Relaxed structures: amorphous Hf0.7Ta0.3O1.31N0.56 on GaN

The learned potential PET-MAD made the insulator by melting and quenching. DFT then relaxed each cell, the stacks only partly.

A periodic stack with two interfaces, and hydrogen caps where the channel is cut (Ga120H18Hf26N143O54Ta11), relaxed in r2SCAN:
372
Lattice="9.5674 5.5237 0 -9.5674 5.5237 0 0 0 44.5416" pbc="T T T"
Ga -1.616 2.759 0.015
Ga 3.106 5.541 0.004
Ga 6.383 5.518 0.034
Ga -1.594 8.302 0.002
Ga 1.564 8.287 0.029
Ga 1.554 2.762 0.062
Ga 4.75 2.772 0.058
Ga -3.244 5.62 0.073
Ga 4.784 8.269 0.13
N -0.033 1.821 0.64
N -4.824 4.626 0.623
N -1.636 4.635 0.562
N 1.508 4.622 0.606
N 4.743 4.641 0.626
N 7.986 4.637 0.626
N 1.58 10.129 0.62
N 3.161 1.845 0.669
N -3.218 7.432 0.709
N -0.009 7.354 0.651
N 3.171 7.375 0.657
N 6.375 7.352 0.671
Ga -0.005 1.826 2.578
Ga -7.979 4.608 2.568
Ga -4.795 4.614 2.591
Ga -1.589 4.611 2.557
Ga 1.574 4.609 2.569
Ga 4.779 4.61 2.589
Ga 7.985 4.61 2.569
Ga -6.381 7.361 2.603
Ga -3.19 7.381 2.624
Ga -0.002 7.357 2.581
Ga 3.18 7.365 2.607
Ga 6.385 7.359 2.615
N 0 0 3.237
N -4.784 2.762 3.237
N -1.595 2.762 3.237
N 1.595 2.762 3.237
N 4.784 2.762 3.237
N -6.378 5.524 3.237
N -3.189 5.524 3.237
N 0 5.524 3.237
N 3.189 5.524 3.237
N 6.378 5.524 3.237
N -1.595 8.286 3.237
N 1.595 8.286 3.237
Ga 0 0 5.194
Ga -4.784 2.762 5.194
Ga -1.595 2.762 5.194
Ga 1.595 2.762 5.194
Ga 4.784 2.762 5.194
Ga -6.378 5.524 5.194
Ga -3.189 5.524 5.194
Ga 0 5.524 5.194
Ga 3.189 5.524 5.194
Ga 6.378 5.524 5.194
Ga -1.595 8.286 5.194
Ga 1.595 8.286 5.194
N -3.189 1.841 5.835
N 0 1.841 5.835
N 3.189 1.841 5.835
N -7.973 4.603 5.835
N -4.784 4.603 5.835
N -1.595 4.603 5.835
N 1.595 4.603 5.835
N 4.784 4.603 5.835
N 7.973 4.603 5.835
N -3.189 7.365 5.835
N 0 7.365 5.835
N 3.189 7.365 5.835
Ga -3.189 1.841 7.792
Ga 0 1.841 7.792
Ga 3.189 1.841 7.792
Ga -7.973 4.603 7.792
Ga -4.784 4.603 7.792
Ga -1.595 4.603 7.792
Ga 1.595 4.603 7.792
Ga 4.784 4.603 7.792
Ga 7.973 4.603 7.792
Ga -3.189 7.365 7.792
Ga 0 7.365 7.792
Ga 3.189 7.365 7.792
N 0 0 8.432
N -4.784 2.762 8.432
N -1.595 2.762 8.432
N 1.595 2.762 8.432
N 4.784 2.762 8.432
N -6.378 5.524 8.432
N -3.189 5.524 8.432
N 0 5.524 8.432
N 3.189 5.524 8.432
N 6.378 5.524 8.432
N -1.595 8.286 8.432
N 1.595 8.286 8.432
Ga 0 0 10.389
Ga -4.784 2.762 10.389
Ga -1.595 2.762 10.389
Ga 1.595 2.762 10.389
Ga 4.784 2.762 10.389
Ga -6.378 5.524 10.389
Ga -3.189 5.524 10.389
Ga 0 5.524 10.389
Ga 3.189 5.524 10.389
Ga 6.378 5.524 10.389
Ga -1.595 8.286 10.389
Ga 1.595 8.286 10.389
N -3.189 1.841 11.029
N 0 1.841 11.029
N 3.189 1.841 11.029
N -7.973 4.603 11.029
N -4.784 4.603 11.029
N -1.595 4.603 11.029
N 1.595 4.603 11.029
N 4.784 4.603 11.029
N 7.973 4.603 11.029
N -3.189 7.365 11.029
N 0 7.365 11.029
N 3.189 7.365 11.029
H -3.189 1.841 12.049
H 0 1.841 12.049
H 3.189 1.841 12.049
H -7.973 4.603 12.049
H -1.595 4.603 12.049
H 4.784 4.603 12.049
H -3.189 7.365 12.049
H 0 7.365 12.049
H 3.189 7.365 12.049
H -3.189 1.841 16.009
H 0 1.841 16.009
H 3.189 1.841 16.009
H -7.973 4.603 16.009
H -1.595 4.603 16.009
H 4.784 4.603 16.009
H -3.189 7.365 16.009
H 0 7.365 16.009
H 3.189 7.365 16.009
N -3.189 1.841 17.029
N 0 1.841 17.029
N 3.189 1.841 17.029
N -7.973 4.603 17.029
N -4.784 4.603 17.029
N -1.595 4.603 17.029
N 1.595 4.603 17.029
N 4.784 4.603 17.029
N 7.973 4.603 17.029
N -3.189 7.365 17.029
N 0 7.365 17.029
N 3.189 7.365 17.029
Ga 0 0 17.669
Ga -4.784 2.762 17.669
Ga -1.595 2.762 17.669
Ga 1.595 2.762 17.669
Ga 4.784 2.762 17.669
Ga -6.378 5.524 17.669
Ga -3.189 5.524 17.669
Ga 0 5.524 17.669
Ga 3.189 5.524 17.669
Ga 6.378 5.524 17.669
Ga -1.595 8.286 17.669
Ga 1.595 8.286 17.669
N 0 0 19.626
N -4.784 2.762 19.626
N -1.595 2.762 19.626
N 1.595 2.762 19.626
N 4.784 2.762 19.626
N -6.378 5.524 19.626
N -3.189 5.524 19.626
N 0 5.524 19.626
N 3.189 5.524 19.626
N 6.378 5.524 19.626
N -1.595 8.286 19.626
N 1.595 8.286 19.626
Ga -3.189 1.841 20.266
Ga 0 1.841 20.266
Ga 3.189 1.841 20.266
Ga -7.973 4.603 20.266
Ga -4.784 4.603 20.266
Ga -1.595 4.603 20.266
Ga 1.595 4.603 20.266
Ga 4.784 4.603 20.266
Ga 7.973 4.603 20.266
Ga -3.189 7.365 20.266
Ga 0 7.365 20.266
Ga 3.189 7.365 20.266
N -3.189 1.841 22.223
N 0 1.841 22.223
N 3.189 1.841 22.223
N -7.973 4.603 22.223
N -4.784 4.603 22.223
N -1.595 4.603 22.223
N 1.595 4.603 22.223
N 4.784 4.603 22.223
N 7.973 4.603 22.223
N -3.189 7.365 22.223
N 0 7.365 22.223
N 3.189 7.365 22.223
Ga 0 0 22.863
Ga -4.784 2.762 22.863
Ga -1.595 2.762 22.863
Ga 1.595 2.762 22.863
Ga 4.784 2.762 22.863
Ga -6.378 5.524 22.863
Ga -3.189 5.524 22.863
Ga 0 5.524 22.863
Ga 3.189 5.524 22.863
Ga 6.378 5.524 22.863
Ga -1.595 8.286 22.863
Ga 1.595 8.286 22.863
N 0 0 24.82
N -4.784 2.762 24.82
N -1.595 2.762 24.82
N 1.595 2.762 24.82
N 4.784 2.762 24.82
N -6.378 5.524 24.82
N -3.189 5.524 24.82
N 0 5.524 24.82
N 3.189 5.524 24.82
N 6.378 5.524 24.82
N -1.595 8.286 24.82
N 1.595 8.286 24.82
Ga 3.198 7.385 25.45
Ga 1.575 10.129 25.442
Ga -0.01 1.838 25.493
Ga -3.179 1.852 25.488
Ga 3.196 1.859 25.487
Ga -4.775 4.582 25.464
Ga -1.59 4.586 25.475
Ga 1.574 4.594 25.466
Ga 4.806 4.59 25.46
Ga -3.178 7.364 25.467
Ga 0.006 7.363 25.475
Ga -1.582 10.132 25.46
N -3.158 1.838 27.421
N 0.012 1.836 27.405
N -4.787 4.534 27.446
N -7.97 4.608 27.377
N -1.581 4.555 27.392
N -3.135 7.345 27.399
N 0.056 7.363 27.413
N 3.236 7.353 27.404
N -1.559 10.13 27.378
N 1.601 4.589 27.462
N 4.822 4.573 27.471
N -6.32 7.376 27.513
Ga -6.374 5.496 27.826
Ga 3.209 5.513 27.777
Ga -3.157 5.487 27.985
Ga 6.45 5.544 28.009
Ga -1.537 8.287 28.01
Ga 0.015 0.015 28.148
Ga 1.576 2.734 28.134
Ga -0.029 5.526 28.104
Ga 1.646 8.285 28.062
Ga -1.569 2.735 28.188
Ga 4.851 8.189 28.232
Ga -4.674 8.252 28.201
O -3.31 5.39 29.796
O -1.387 8.644 29.824
O 1.359 2.648 29.919
O 6.569 5.497 29.88
O -0.369 5.567 29.854
N 1.889 8.572 29.887
N 0.097 0.056 30.017
N -4.148 8.203 30.042
N -1.583 2.672 30.085
N 4.855 7.847 30.097
Ta -0.01 1.76 30.943
Ta 6.621 3.919 30.901
Hf -1.647 4.684 31.044
Ta 3.454 8.792 30.982
Hf 0.262 9.169 31.006
Ta -4.237 6.481 31.213
N -5.717 5.164 31.36
Hf 6.345 7.083 31.66
O -1.396 0.939 32.235
O -3.13 3.507 32.165
O -0.316 3.823 32.22
O 5.55 4.915 32.174
N -2.639 6.286 32.241
O -5.399 7.609 32.308
O -1.55 9.218 32.329
O 0.317 7.447 32.391
O 1.228 10.227 32.407
O 3.049 7.824 32.501
O 1.229 1.873 32.617
Hf -6.734 6.146 33.095
N 2.521 4.993 33.188
Ta 1.72 6.698 33.522
Hf 1.011 3.67 33.64
Hf 4.389 3.833 33.634
O 5.506 7.299 33.745
Hf -1.541 7.448 33.743
Hf -0.261 10.558 33.872
Hf -3.64 3.755 34.122
O -3.501 8.172 34.228
N -5.102 5.313 34.322
N 0.137 5.73 34.389
N 3.258 2.372 34.731
O -0.535 8.843 34.749
N -7.963 5.495 34.886
O -1.259 0.748 34.965
O 2.562 7.545 35.068
N -1.941 3.657 35.209
O 4.654 4.878 35.243
Hf 4.5 6.784 35.528
Hf -4.476 6.872 35.512
O 0.53 3.119 35.565
O -2.202 6.37 35.607
Hf -6.518 4.277 35.729
O -4.756 3.269 35.808
Ta -0.824 5.065 35.915
Hf 1.931 1.682 36.168
Hf -1.45 1.958 36.398
O 6.246 6.741 36.818
N -6.001 6.097 36.926
O 0.185 1.045 37.432
O 0.672 5.449 37.356
O -3.656 7.69 37.503
O 2.187 9.294 37.595
O -1.08 3.745 37.706
N 3.625 6.827 37.692
O 2.414 3.039 37.809
O -0.102 8.058 37.987
O -1.705 9.97 38.047
O -3.937 4.756 38.238
Hf 1.62 6.987 38.318
Hf 0.319 10.171 38.29
O 5.133 4.542 38.381
Ta 5.249 6.391 38.473
Ta -2.075 8.188 38.524
Hf 4.236 2.784 38.598
Hf -5.905 4.983 38.77
Hf 0.776 3.774 38.862
O -3.157 2.407 39.2
Ta -2.41 4.346 39.195
O -1.689 6.19 39.372
O -7.79 5.38 39.584
O 1.469 5.396 39.844
O -5.424 6.669 39.895
O -0.764 3.391 40.161
O 1.635 7.791 40.221
O -0.162 9.567 40.199
O 1.482 2.34 40.272
N -2.738 8.458 40.278
O 3.741 3.641 40.388
N -5.816 3.822 40.513
O 4.975 6.322 40.487
O 7.903 6.366 40.675
N -3.063 4.369 41.006
Hf -3.128 2.098 41.246
Hf 1.651 9.724 41.285
Hf -0.084 1.879 41.526
Hf 3.067 1.985 41.536
Hf -2.107 6.69 41.545
Hf -1.612 9.928 41.528
Ta 1.467 6.405 41.634
Hf 4.535 4.8 41.764
Ta -4.824 4.509 41.919
N -0.186 5.864 42.399
N -6.442 5.578 42.531
N 0.129 10.925 42.461
N 2.927 5.616 42.632
O -1.616 2.531 42.717
O 6.307 5.467 42.656
O 1.631 8.153 42.7
N -1.663 8.281 42.71
O 1.482 2.54 42.773
O -4.528 2.816 42.803
O 4.401 2.978 42.773
O -3.581 6.05 42.811
Ga -9.547 5.515 44.372
Ga -0.066 5.574 44.354
Ga -6.444 5.561 44.471

A periodic stack with two interfaces, and hydrogen caps where the channel is cut (Ga120H18Hf26N143O54Ta11), relaxed in r2SCAN:
372
Lattice="9.5674 5.5237 0 -9.5674 5.5237 0 0 0 44.3077" pbc="T T T"
Ga 6.314 5.551 0.018
Ga -4.841 2.812 0.075
Ga 4.747 2.779 0.147
Ga -6.434 5.529 0.099
Ga 3.153 5.54 0.082
Ga -3.23 5.601 0.081
Ga -1.593 8.323 0.072
N -0.024 1.861 0.538
N -1.637 4.617 0.634
N 1.557 4.6 0.625
N 7.926 4.653 0.635
N 3.122 7.39 0.612
N 1.509 10.128 0.644
N -3.246 1.873 0.673
N 3.149 1.854 0.673
N -4.8 4.643 0.689
N 4.733 4.628 0.69
N -3.204 7.431 0.707
N -0.013 7.386 0.653
Ga 0 1.839 2.54
Ga -3.192 1.848 2.603
Ga 3.176 1.843 2.615
Ga -4.782 4.609 2.621
Ga -1.595 4.601 2.583
Ga 1.584 4.596 2.581
Ga 4.781 4.612 2.625
Ga 7.973 4.616 2.582
Ga -3.185 7.374 2.636
Ga 0.006 7.368 2.587
Ga 3.172 7.372 2.586
Ga 1.571 10.119 2.578
N 0 0 3.237
N -4.784 2.762 3.237
N -1.595 2.762 3.237
N 1.595 2.762 3.237
N 4.784 2.762 3.237
N -6.378 5.524 3.237
N -3.189 5.524 3.237
N 0 5.524 3.237
N 3.189 5.524 3.237
N 6.378 5.524 3.237
N -1.595 8.286 3.237
N 1.595 8.286 3.237
Ga 0 0 5.194
Ga -4.784 2.762 5.194
Ga -1.595 2.762 5.194
Ga 1.595 2.762 5.194
Ga 4.784 2.762 5.194
Ga -6.378 5.524 5.194
Ga -3.189 5.524 5.194
Ga 0 5.524 5.194
Ga 3.189 5.524 5.194
Ga 6.378 5.524 5.194
Ga -1.595 8.286 5.194
Ga 1.595 8.286 5.194
N -3.189 1.841 5.835
N 0 1.841 5.835
N 3.189 1.841 5.835
N -7.973 4.603 5.835
N -4.784 4.603 5.835
N -1.595 4.603 5.835
N 1.595 4.603 5.835
N 4.784 4.603 5.835
N 7.973 4.603 5.835
N -3.189 7.365 5.835
N 0 7.365 5.835
N 3.189 7.365 5.835
Ga -3.189 1.841 7.792
Ga 0 1.841 7.792
Ga 3.189 1.841 7.792
Ga -7.973 4.603 7.792
Ga -4.784 4.603 7.792
Ga -1.595 4.603 7.792
Ga 1.595 4.603 7.792
Ga 4.784 4.603 7.792
Ga 7.973 4.603 7.792
Ga -3.189 7.365 7.792
Ga 0 7.365 7.792
Ga 3.189 7.365 7.792
N 0 0 8.432
N -4.784 2.762 8.432
N -1.595 2.762 8.432
N 1.595 2.762 8.432
N 4.784 2.762 8.432
N -6.378 5.524 8.432
N -3.189 5.524 8.432
N 0 5.524 8.432
N 3.189 5.524 8.432
N 6.378 5.524 8.432
N -1.595 8.286 8.432
N 1.595 8.286 8.432
Ga 0 0 10.389
Ga -4.784 2.762 10.389
Ga -1.595 2.762 10.389
Ga 1.595 2.762 10.389
Ga 4.784 2.762 10.389
Ga -6.378 5.524 10.389
Ga -3.189 5.524 10.389
Ga 0 5.524 10.389
Ga 3.189 5.524 10.389
Ga 6.378 5.524 10.389
Ga -1.595 8.286 10.389
Ga 1.595 8.286 10.389
N -3.189 1.841 11.029
N 0 1.841 11.029
N 3.189 1.841 11.029
N -7.973 4.603 11.029
N -4.784 4.603 11.029
N -1.595 4.603 11.029
N 1.595 4.603 11.029
N 4.784 4.603 11.029
N 7.973 4.603 11.029
N -3.189 7.365 11.029
N 0 7.365 11.029
N 3.189 7.365 11.029
H -3.189 1.841 12.049
H 0 1.841 12.049
H 3.189 1.841 12.049
H -7.973 4.603 12.049
H -1.595 4.603 12.049
H 4.784 4.603 12.049
H -3.189 7.365 12.049
H 0 7.365 12.049
H 3.189 7.365 12.049
H -3.189 1.841 16.009
H 0 1.841 16.009
H 3.189 1.841 16.009
H -7.973 4.603 16.009
H -1.595 4.603 16.009
H 4.784 4.603 16.009
H -3.189 7.365 16.009
H 0 7.365 16.009
H 3.189 7.365 16.009
N -3.189 1.841 17.029
N 0 1.841 17.029
N 3.189 1.841 17.029
N -7.973 4.603 17.029
N -4.784 4.603 17.029
N -1.595 4.603 17.029
N 1.595 4.603 17.029
N 4.784 4.603 17.029
N 7.973 4.603 17.029
N -3.189 7.365 17.029
N 0 7.365 17.029
N 3.189 7.365 17.029
Ga 0 0 17.669
Ga -4.784 2.762 17.669
Ga -1.595 2.762 17.669
Ga 1.595 2.762 17.669
Ga 4.784 2.762 17.669
Ga -6.378 5.524 17.669
Ga -3.189 5.524 17.669
Ga 0 5.524 17.669
Ga 3.189 5.524 17.669
Ga 6.378 5.524 17.669
Ga -1.595 8.286 17.669
Ga 1.595 8.286 17.669
N 0 0 19.626
N -4.784 2.762 19.626
N -1.595 2.762 19.626
N 1.595 2.762 19.626
N 4.784 2.762 19.626
N -6.378 5.524 19.626
N -3.189 5.524 19.626
N 0 5.524 19.626
N 3.189 5.524 19.626
N 6.378 5.524 19.626
N -1.595 8.286 19.626
N 1.595 8.286 19.626
Ga -3.189 1.841 20.266
Ga 0 1.841 20.266
Ga 3.189 1.841 20.266
Ga -7.973 4.603 20.266
Ga -4.784 4.603 20.266
Ga -1.595 4.603 20.266
Ga 1.595 4.603 20.266
Ga 4.784 4.603 20.266
Ga 7.973 4.603 20.266
Ga -3.189 7.365 20.266
Ga 0 7.365 20.266
Ga 3.189 7.365 20.266
N -3.189 1.841 22.223
N 0 1.841 22.223
N 3.189 1.841 22.223
N -7.973 4.603 22.223
N -4.784 4.603 22.223
N -1.595 4.603 22.223
N 1.595 4.603 22.223
N 4.784 4.603 22.223
N 7.973 4.603 22.223
N -3.189 7.365 22.223
N 0 7.365 22.223
N 3.189 7.365 22.223
Ga 0 0 22.863
Ga -4.784 2.762 22.863
Ga -1.595 2.762 22.863
Ga 1.595 2.762 22.863
Ga 4.784 2.762 22.863
Ga -6.378 5.524 22.863
Ga -3.189 5.524 22.863
Ga 0 5.524 22.863
Ga 3.189 5.524 22.863
Ga 6.378 5.524 22.863
Ga -1.595 8.286 22.863
Ga 1.595 8.286 22.863
N 0 0 24.82
N -4.784 2.762 24.82
N -1.595 2.762 24.82
N 1.595 2.762 24.82
N 4.784 2.762 24.82
N -6.378 5.524 24.82
N -3.189 5.524 24.82
N 0 5.524 24.82
N 3.189 5.524 24.82
N 6.378 5.524 24.82
N -1.595 8.286 24.82
N 1.595 8.286 24.82
Ga -3.186 1.849 25.431
Ga 3.19 1.844 25.441
Ga -1.59 4.61 25.45
Ga 0.008 1.842 25.46
Ga -4.768 4.604 25.476
Ga 1.601 4.608 25.501
Ga 4.79 4.596 25.475
Ga -3.184 7.353 25.467
Ga -0.005 7.37 25.498
Ga 3.191 7.363 25.485
Ga -1.586 10.117 25.452
Ga 1.598 10.112 25.451
N -3.146 1.861 27.348
N 0.05 1.823 27.406
N -4.721 4.595 27.424
N -1.53 4.609 27.368
N 4.866 4.574 27.448
N -3.156 7.307 27.395
N 3.217 7.343 27.44
N -6.36 7.36 27.354
N -1.542 10.108 27.397
N 1.624 10.052 27.389
N 1.644 4.623 27.49
N -0.015 7.379 27.48
Ga 6.472 5.577 27.946
Ga -1.562 2.784 27.991
Ga -9.497 5.492 27.978
Ga -6.347 5.496 27.976
Ga -4.747 8.203 28.018
Ga -4.731 2.757 28.065
Ga 1.634 2.752 28.07
Ga -3.109 5.471 28.117
Ga 0.016 5.532 28.083
Ga 3.279 5.516 28.123
Ga 1.619 8.226 28.1
Ga -1.641 8.292 28.112
N -6.603 5.562 29.8
O 6.736 5.693 29.832
O 4.945 8.114 29.843
O 1.889 2.712 29.901
N -1.44 2.852 29.852
O 3.748 5.544 29.938
N -4.743 8.035 29.948
O -2.115 8.359 29.931
O 0.079 10.958 29.87
N -2.735 5.451 30.007
O -0.056 5.607 29.963
O 1.586 8.08 30.008
Hf 5.383 4.477 30.7
Hf -1.21 1.053 30.848
Ta -6.356 7.17 30.767
Ta -3.119 7.021 30.988
Hf 1.683 10.036 31.047
Ta -1.291 4.316 31.074
Hf 3.974 7.281 31.282
Hf 0.525 6.901 31.523
O -6.19 3.781 31.759
O -4.751 6.259 32.007
O -7.854 6.343 32.082
O 0.21 8.954 32.107
O -0.708 2.501 32.212
O 3.152 3.04 32.289
O 0.313 4.785 32.254
N 4.864 5.555 32.301
N -1.513 6.962 32.285
O -3.548 8.764 32.364
O 7.673 5.55 32.476
O 2.297 6.904 32.469
O -2.585 4.498 32.603
Hf 1.177 2.868 32.934
O 5.073 7.984 32.998
Hf -4.819 4.468 33.134
Hf -1.571 9.096 33.132
Hf 4.298 4.051 33.68
Hf 6.221 6.426 33.836
Ta -1.984 5.87 34.02
O 2.195 3.938 34.341
N -6.467 3.965 34.402
Hf 2.886 7.465 34.428
O 1.033 1.606 34.626
O 6.681 4.58 34.67
O 1.019 7.085 34.735
O -0.253 9.806 34.749
N 4.322 5.91 34.843
O -2.154 7.697 34.774
N -3.659 5.344 34.877
O -2.617 2.287 35.048
Hf -7.939 5.132 35.079
N -0.88 5.028 35.32
N 4.286 3.255 35.796
O -6.282 6.355 35.757
Hf 2.26 2.598 35.956
Hf -2.388 3.841 36.204
Hf -1.653 9.238 36.15
Hf -4.366 6.87 36.332
Hf 0.65 6.1 36.408
Ta 3.76 5.117 36.569
N 2.883 7.035 36.876
N 1.905 4.419 37.016
O -0.4 7.847 37.013
O -8.118 4.819 37.05
O -0.89 3.003 37.402
O 7.728 5.209 37.535
O -3.049 5.413 37.487
N -3.041 8.312 37.62
O -3.525 2.559 37.663
O 1.847 1.863 38.018
N 4.887 5.541 38.05
O -5.709 3.997 38.12
O -5.241 6.487 38.114
O -0.214 5.533 38.237
Ta 4.178 7.581 38.198
Hf -1.862 1.454 38.352
Ta -7.116 5.492 38.475
Hf 0.672 3.647 38.617
Hf -1.315 7.237 38.729
Ta 6.212 4.196 38.895
Ta -4.022 5.201 39.163
O -0.242 1.565 39.56
O 6.627 6.274 39.872
N 1.432 10.131 39.943
N -1.818 9.076 40.023
O 2.185 4.559 40.092
N -2.699 6.301 40.078
O 0.226 7.443 40.056
O 3.767 7.543 40.087
O 4.941 3.415 40.189
O -3.402 3.697 40.226
O -5.65 5.427 40.189
O -0.38 3.906 40.334
Ta 0.003 9.41 41.114
Hf 1.313 6.341 41.286
Hf -6.421 3.912 41.36
Hf 5.952 7.343 41.449
Hf -0.062 1.932 41.482
Ta 3.221 3.74 41.477
Hf -1.788 4.745 41.47
Hf -3.14 7.849 41.476
N 1.788 2.715 42.232
N 9.411 5.485 42.237
N 1.446 8.308 42.227
N -1.845 2.744 42.335
N -0.105 5.583 42.402
O 3.019 5.355 42.458
O -1.571 8.433 42.524
O 4.567 8.4 42.52
O 4.729 2.883 42.582
O -6.495 5.28 42.644
O 5.986 5.769 42.552
O -3.104 5.97 42.575
Ga 1.604 2.77 44.221
Ga 9.513 5.514 44.172
Ga 1.528 8.324 44.19
Ga -1.675 2.773 44.278
Ga -0.044 5.554 44.275
